Relaxed surfaces of Sc2Ni2Zn (P4/m)

Miller indices refer to the conventional cell with roughly a = 6.8 Å, c = 3.4 Å. A slab's termination, or an adsorbate's site, needn't be the most stable one. Unless it was free, the lattice is the bulk crystal's, which may come from another functional.

A (201) slab (20 Ni, 20 Sc and 10 Zn atoms), relaxed in r2SCAN:
50
Lattice="6.824 0 0 0 9.6098 0 0 0 25.8779" pbc="T T F"
Ni 1.057 1.774 7.849
Sc 2.286 3.968 7.796
Ni 2.365 6.578 7.777
Sc 1.066 8.753 7.841
Zn 3.408 1.159 8.323
Zn 6.819 5.96 8.286
Sc 5.654 3.225 8.491
Ni 5.893 0.625 8.648
Sc 4.601 8.008 8.561
Ni 4.276 5.385 8.676
Ni 2.532 8.896 9.836
Ni 0.899 4.043 9.851
Sc 1.113 1.441 10.249
Sc 2.203 6.291 10.18
Zn 3.425 3.492 10.467
Zn 6.798 8.311 10.52
Sc 4.668 0.681 10.944
Sc 5.625 5.551 10.882
Ni 5.888 2.932 11.085
Ni 4.237 7.683 11.162
Ni 2.654 1.794 12.279
Ni 0.916 6.48 12.386
Sc 2.172 8.71 12.533
Sc 1.139 3.844 12.577
Zn 0 1.109 12.939
Zn 3.412 5.914 12.939
Sc 4.652 3.118 13.345
Sc 5.685 7.984 13.301
Ni 5.908 5.349 13.492
Ni 4.17 0.424 13.599
Ni 2.587 4.146 14.716
Ni 0.936 8.897 14.793
Sc 2.156 1.538 14.934
Sc 1.199 6.277 14.996
Zn 0.026 3.518 15.358
Zn 3.399 8.336 15.411
Sc 5.711 0.777 15.629
Sc 4.621 5.537 15.697
Ni 4.291 2.932 16.041
Ni 5.925 7.786 16.027
Ni 0.931 1.594 17.23
Ni 2.548 6.443 17.202
Sc 2.223 3.821 17.317
Sc 1.17 8.604 17.386
Zn 3.416 1.059 17.555
Zn 0.005 5.868 17.592
Ni 5.767 0.445 18.029
Sc 5.758 3.075 18.037
Ni 4.459 5.251 18.101
Sc 4.538 7.86 18.082

A (211) slab (40 Ni, 40 Sc and 20 Zn atoms), relaxed in r2SCAN:
100
Lattice="9.6098 0 0 -4.764 14.469 0 0 0 26.2302" pbc="T T F"
Zn -3.69 14.091 7.833
Sc 5.721 7.804 8.339
Sc 8.011 0.6 8.364
Ni 5.375 0.228 8.459
Sc 3.19 1.642 8.501
Ni 3.067 7.538 8.471
Sc -3.271 11.256 8.519
Ni 1.713 3.942 8.613
Sc -0.888 3.996 8.614
Sc 0.765 8.86 8.58
Ni -0.642 11.171 8.602
Zn 5.974 2.748 8.671
Zn 3.602 10.016 8.664
Ni 0.582 1.835 8.845
Ni 4.229 12.572 8.803
Ni 6.495 5.199 8.895
Sc 3.92 5.089 8.98
Sc 1.59 12.287 8.984
Ni -1.877 9.191 9.056
Zn -1.297 13.343 9.569
Zn 1.181 6.091 9.698
Ni 4.146 3.081 10.466
Sc -1.629 7.021 10.455
Ni 1.774 10.292 10.483
Ni 5.361 6.573 10.557
Ni 2.972 13.793 10.577
Sc -4.04 14.305 10.566
Sc 5.635 0.778 10.804
Sc 3.235 8.016 10.824
Zn 8.399 2.025 10.864
Zn 6.001 9.25 10.877
Ni -2.985 11.871 10.942
Ni 3.004 0.974 10.99
Sc 1.536 3.207 10.961
Ni -0.588 4.653 10.985
Ni 0.581 8.209 11.04
Sc -0.811 10.511 10.996
Sc 6.38 4.187 11.214
Sc 3.995 11.448 11.19
Zn 3.594 5.227 12.008
Zn 1.248 12.462 12.03
Sc 0.734 6.246 12.746
Sc -1.643 13.49 12.723
Ni 7.697 5.77 12.771
Ni 4.214 9.502 12.833
Ni 5.333 12.973 12.806
Ni 6.557 2.277 12.878
Sc 8.016 0.045 13.088
Zn 1.15 1.224 13.115
Sc 3.894 2.403 13.142
Sc 5.597 7.25 13.069
Zn -1.232 8.458 13.115
Sc 1.549 9.667 13.161
Ni 5.353 0.17 13.353
Ni 1.813 3.944 13.424
Ni 2.932 7.415 13.398
Sc -0.821 3.427 13.507
Sc -3.198 10.671 13.485
Ni -0.551 11.147 13.459
Zn 5.898 4.455 14.2
Zn 3.552 11.69 14.222
Sc 3.151 5.469 15.04
Sc 0.767 12.73 15.016
Ni 8.906 1.474 15.24
Sc -1.653 6.406 15.234
Ni 6.565 8.708 15.19
Ni -1.876 12.264 15.245
Ni 0.522 5.046 15.288
Sc -4 13.71 15.269
Zn 3.511 0.423 15.367
Sc 6.275 1.67 15.426
Zn 1.145 7.667 15.353
Sc 3.911 8.901 15.406
Sc 1.576 2.612 15.665
Ni 4.174 3.124 15.653
Ni 5.372 6.625 15.747
Ni 1.785 10.344 15.673
Sc -0.835 9.896 15.775
Ni 3 13.836 15.764
Zn 5.965 10.826 16.532
Zn -1.167 3.574 16.662
Sc 5.556 4.629 17.247
Ni -0.587 7.726 17.174
Ni 0.651 11.718 17.335
Sc 3.226 11.828 17.25
Ni 1.719 0.613 17.385
Ni 2.917 4.345 17.427
Ni -1.821 5.746 17.628
Zn 3.544 6.9 17.567
Sc -1.575 12.921 17.616
Ni -4.177 12.975 17.617
Zn 1.172 14.169 17.559
Sc 8.72 0.806 17.729
Sc 0.807 5.661 17.711
Sc 6.381 8.057 17.651
Ni 6.535 2.22 17.771
Ni 4.079 9.379 17.759
Sc 3.899 1.848 17.866
Sc 1.425 9.113 17.891
Zn 1.226 2.826 18.397
